Relaxed surfaces of Al2RhCu (Fm-3m)

Miller indices refer to the conventional cell with roughly a = 5.9 Å. A slab's termination, or an adsorbate's site, needn't be the most stable one. Unless it was free, the lattice is the bulk crystal's, which may come from another functional.

A (110) slab (8 Al, 4 Cu and 4 Rh atoms), relaxed in RPBE:
16
Lattice="4.274 0 0 0 6.0444 0 0 0 20.7511" pbc="T T F"
Al 2.137 1.49 7.131
Cu 0 3.022 7.14
Al 2.137 4.554 7.131
Rh 0 0 7.272
Al 0 1.522 9.255
Al 0 4.522 9.255
Cu 2.137 0 9.351
Rh 2.137 3.022 9.403
Rh 0 0 11.348
Cu 0 3.022 11.4
Al 2.137 1.5 11.496
Al 2.137 4.544 11.496
Rh 2.137 3.022 13.479
Cu 2.137 0 13.611
Al 0 1.532 13.62
Al 0 4.512 13.62

A (110) slab with H added as an adsorbate (16 Al, 8 Cu, 1 H and 8 Rh atoms), relaxed in RPBE with the first 16 atoms held:
33
Lattice="4.274 6.0444 0 -4.274 6.0444 0 0 0 20.7511" pbc="T T F"
Cu 0 3.022 5.89
Al -2.137 4.554 5.881
Al 2.137 4.554 5.881
Al -2.137 7.534 5.881
Al 2.137 7.534 5.881
Cu 0 9.067 5.89
Rh 0 0 6.022
Rh 0 6.044 6.022
Al 0 1.522 8.005
Al 0 4.522 8.005
Al 0 7.566 8.005
Al 0 10.567 8.005
Cu -2.137 6.044 8.101
Cu 2.137 6.044 8.101
Rh -2.137 3.022 8.153
Rh 2.137 3.022 8.153
Rh -0.006 0.013 10.148
Rh 0.037 6.019 10.128
Cu 0.007 3.018 10.16
Al -2.128 4.567 10.215
Al -2.112 7.524 10.228
Cu 0.027 9.065 10.158
Al 2.16 4.522 10.255
Al 2.144 7.577 10.286
Rh -2.131 8.964 12.23
Rh -2.149 3.222 12.295
Al 0.11 4.515 12.339
Al -0.089 10.554 12.345
Al -0.035 1.552 12.395
Cu -2.137 6.079 12.405
Cu 2.14 6.074 12.377
Al 0.058 7.606 12.381
H -1.559 4.568 13.323

A (110) slab with H added as an adsorbate (16 Al, 8 Cu, 1 H and 8 Rh atoms), relaxed in RPBE with the first 16 atoms held:
33
Lattice="4.274 6.0444 0 -4.274 6.0444 0 0 0 20.7511" pbc="T T F"
Cu 0 3.022 5.89
Al -2.137 4.554 5.881
Al 2.137 4.554 5.881
Al -2.137 7.534 5.881
Al 2.137 7.534 5.881
Cu 0 9.067 5.89
Rh 0 0 6.022
Rh 0 6.044 6.022
Al 0 1.522 8.005
Al 0 4.522 8.005
Al 0 7.566 8.005
Al 0 10.567 8.005
Cu -2.137 6.044 8.101
Cu 2.137 6.044 8.101
Rh -2.137 3.022 8.153
Rh 2.137 3.022 8.153
Rh -0.006 0.035 10.099
Rh -0.006 6.009 10.099
Cu -0.004 3.022 10.162
Al 2.153 4.541 10.244
Al -2.121 7.548 10.244
Cu 0.032 9.067 10.187
Al -2.152 4.55 10.266
Al 2.122 7.539 10.266
Rh 2.132 3.022 12.215
Rh 2.127 9.067 12.314
Al -0.013 1.534 12.373
Al -0.013 4.51 12.373
Cu 2.097 6.022 12.38
Cu -2.177 6.067 12.38
Al -0.021 7.576 12.387
Al -0.021 10.557 12.387
H -1.14 3.022 13.622

A (110) slab with H added as an adsorbate (16 Al, 8 Cu, 1 H and 8 Rh atoms), relaxed in RPBE with the first 16 atoms held:
33
Lattice="4.274 6.0444 0 -4.274 6.0444 0 0 0 20.7511" pbc="T T F"
Cu 0 3.022 5.89
Al -2.137 4.554 5.881
Al 2.137 4.554 5.881
Al -2.137 7.534 5.881
Al 2.137 7.534 5.881
Cu 0 9.067 5.89
Rh 0 0 6.022
Rh 0 6.044 6.022
Al 0 1.522 8.005
Al 0 4.522 8.005
Al 0 7.566 8.005
Al 0 10.567 8.005
Cu -2.137 6.044 8.101
Cu 2.137 6.044 8.101
Rh -2.137 3.022 8.153
Rh 2.137 3.022 8.153
Rh -4.272 6.044 10.106
Rh -0.002 6.044 10.106
Cu 0.035 3.022 10.175
Al -2.137 4.534 10.246
Al 2.137 4.573 10.249
Al 2.137 7.553 10.242
Cu -0.035 9.066 10.175
Al -2.137 7.519 10.256
Rh 2.137 9.06 12.222
Rh 2.137 3.04 12.306
Al 0.006 1.537 12.39
Al -0.002 4.507 12.39
Cu -2.137 6.017 12.375
Cu 2.137 6.073 12.37
Al -0.006 7.581 12.39
Al 0.002 10.551 12.39
H 2.137 3.094 13.914
